Relaxed point defects in Sm23Pt7Mg4 (P63mc)

Each is one defect in a periodic cell, named by the atoms that it adds and removes. Nearby atoms may have rearranged, and its site needn't be the most stable one. Unless it was free, the lattice is the bulk crystal's, which may come from another functional.

One interstitial H atom (HMg8Pt14Sm46, net moment 1.9 μB), relaxed in r2SCAN with the lattice free:
69
Lattice="-4.9875 -8.6476 -0.014 -9.9852 0.0059 -0.0093 -0.0211 -0.0244 -22.6195" pbc="T T T"
Pt -5.007 -6.212 -21.204
Pt -7.868 -1.266 -21.202
Pt -2.159 -1.267 -21.198
Sm -6.925 -4.02 -20.726
Sm -3.095 -4.023 -20.725
Sm -5.015 -0.701 -20.724
Sm -13.049 -7.555 -19.601
Sm -6.953 -7.56 -19.595
Sm -10.008 -2.274 -19.592
Sm -10.002 -5.796 -19.436
Pt -10.004 -8.292 -17.913
Pt -12.163 -4.554 -17.905
Pt -7.847 -4.555 -17.903
Sm -5.011 -5.106 -17.67
Sm -6.907 -1.826 -17.668
Sm -3.123 -1.827 -17.662
Mg -0.029 -0.041 -16.981
Sm -11.97 -6.943 -16.267
Sm -8.036 -6.944 -16.262
Sm -10.008 -3.526 -16.26
Sm -6.86 -3.99 -14.598
Sm -3.178 -3.994 -14.602
Sm -5.01 -0.809 -14.586
Mg -5.014 -6.868 -14.454
Pt -10.003 -5.803 -14.483
Mg -8.434 -0.948 -14.456
Mg -1.616 -0.961 -14.422
Sm -11.889 -6.901 -12.554
Sm -8.131 -6.925 -12.555
Sm -10.028 -3.629 -12.555
Sm -5.03 -5.068 -11.578
Sm -6.911 -1.863 -11.607
Sm -3.254 -1.93 -11.482
Sm -0.03 -0.029 -11.406
Pt -12.829 -7.448 -9.908
Pt -7.069 -7.334 -9.922
Pt -9.997 -2.486 -9.913
Sm -9.953 -8.062 -9.417
Sm -11.873 -4.712 -9.412
Sm -8.077 -4.665 -9.42
H -3.832 -1.427 -9.416
Sm -4.951 -6.389 -8.281
Sm -8.04 -1.147 -8.287
Sm -1.917 -1.084 -8.285
Sm -4.965 -2.864 -8.099
Pt -7.152 -4.118 -6.603
Pt -2.825 -4.134 -6.584
Pt -4.986 -0.372 -6.518
Sm -8.077 -6.853 -6.357
Sm -11.866 -6.867 -6.348
Sm -9.982 -3.586 -6.343
Mg -14.957 -8.636 -5.682
Sm -4.984 -5.154 -4.95
Sm -6.959 -1.752 -4.927
Sm -3.012 -1.741 -4.928
Sm -9.97 -7.888 -3.282
Sm -11.816 -4.697 -3.277
Sm -8.139 -4.709 -3.267
Pt -4.986 -2.893 -3.154
Mg -13.389 -7.732 -3.133
Mg -6.563 -7.733 -3.121
Mg -9.978 -1.827 -3.119
Sm -4.989 -5.071 -1.232
Sm -6.876 -1.799 -1.228
Sm -3.1 -1.8 -1.226
Sm -11.814 -6.826 -0.253
Sm -8.153 -6.827 -0.241
Sm -9.981 -3.66 -0.241
Sm -9.984 -0.004 -0.088
